Relaxed point defects in Tc2Al2GeSi (C2)

Each is one defect in a periodic cell, named by the atoms that it adds and removes. Nearby atoms may have rearranged, and its site needn't be the most stable one. Unless it was free, the lattice is the bulk crystal's, which may come from another functional.

One interstitial H atom (Al6Ge3HSi3Tc6), relaxed in r2SCAN with the lattice free:
19
Lattice="0.0358 -4.0203 -4.3941 -6.9758 -4.051 0.0857 13.9425 16.2188 -0.2418" pbc="T T T"
Ge 6.992 5.429 -4.518
Al 9.335 6.91 -4.508
Tc 8.101 10.156 -2.357
Si 10.479 11.503 -2.414
Tc 3.478 2.032 -2.275
Al 3.547 4.646 -2.345
Tc 5.783 6.08 -2.309
Si 8.103 7.396 -2.342
Al 5.809 8.767 -2.337
Si -1.139 -0.688 -2.214
Al 1.168 0.647 -2.236
H 2.399 5.412 -1.145
Tc 6.988 12.14 -0.156
Al 11.639 14.86 -0.23
Tc 2.36 4.031 -0.064
Tc 4.67 8.076 -0.121
Ge -4.648 -2.671 0.049
Ge -2.298 1.337 0.003
Al 0.006 2.7 -0.029
